Relaxed point defects in Cu4TeSe5 (Pmmn)

Each is one defect in a periodic cell, named by the atoms that it adds and removes. Nearby atoms may have rearranged, and its site needn't be the most stable one. Unless it was free, the lattice is the bulk crystal's, which may come from another functional.

One Te vacancy (Cu24Se30Te5), relaxed in r2SCAN:
59
Lattice="-7.7077 0 -6.5677 0 -8.2803 -6.5677 -7.7077 -8.2803 6.5677" pbc="T T T"
Se -7.818 -7.379 -11.677
Cu -7.582 -10.089 -10.106
Cu -8.687 -6.245 -9.832
Te -13.526 -14.471 -8.062
Se -11.534 -11.556 -7.994
Se -7.643 -3.287 -7.975
Se -7.631 -9.069 -7.913
Se -3.918 -9.072 -7.923
Se -9.707 -6.186 -7.856
Cu -9.576 -12.454 -6.656
Cu -1.955 -8.2 -6.619
Cu -9.634 -8.275 -6.53
Cu -5.789 -8.472 -6.325
Cu -5.828 -3.933 -6.335
Se -11.53 -13.444 -5.129
Se -7.719 -13.301 -5.087
Se -11.547 -7.381 -5.097
Se -7.664 -7.4 -5.087
Se -3.942 -7.364 -5.095
Se -7.675 -5.005 -5.108
Se -3.939 -4.981 -5.075
Se -5.766 -10.478 -4.957
Te -9.658 -10.424 -4.994
Se -5.765 -1.908 -4.998
Cu -7.616 -10.456 -3.554
Cu -11.696 -10.617 -3.479
Cu -3.917 -10.441 -3.549
Cu -3.944 -1.85 -3.537
Cu -7.771 -6.175 -2.97
Cu -7.912 -14.487 -2.917
Cu -11.085 -13.149 -2.898
Cu -3.704 -6.202 -2.935
Cu -11.428 -6.664 -2.841
Se -11.529 -8.95 -1.723
Se -7.672 -9.147 -1.466
Se -9.561 -6.196 -1.477
Te -5.769 -6.188 -1.461
Se -7.617 -3.183 -1.493
Se -3.874 -3.181 -1.452
Se -9.72 -14.417 -1.446
Se -7.721 -11.538 -1.415
Se -3.836 -9.172 -1.449
Se -11.672 -11.597 -1.281
Cu -9.629 -8.23 -0.078
Cu -5.768 -12.312 0.021
Cu -13.418 -8.349 -0.028
Cu -1.945 -4.123 0.018
Cu -9.638 -12.471 0.059
Cu -5.778 -8.366 0.06
Cu -5.747 -4.074 0.071
Se -11.577 -7.504 1.445
Se -7.735 -13.261 1.533
Se -5.734 -10.372 1.504
Se -7.748 -7.385 1.539
Te -9.609 -10.306 1.572
Se -3.819 -5.034 1.602
Te -1.897 -2.02 1.558
Cu -7.522 -10.436 2.997
Se -7.609 -9.172 5.096
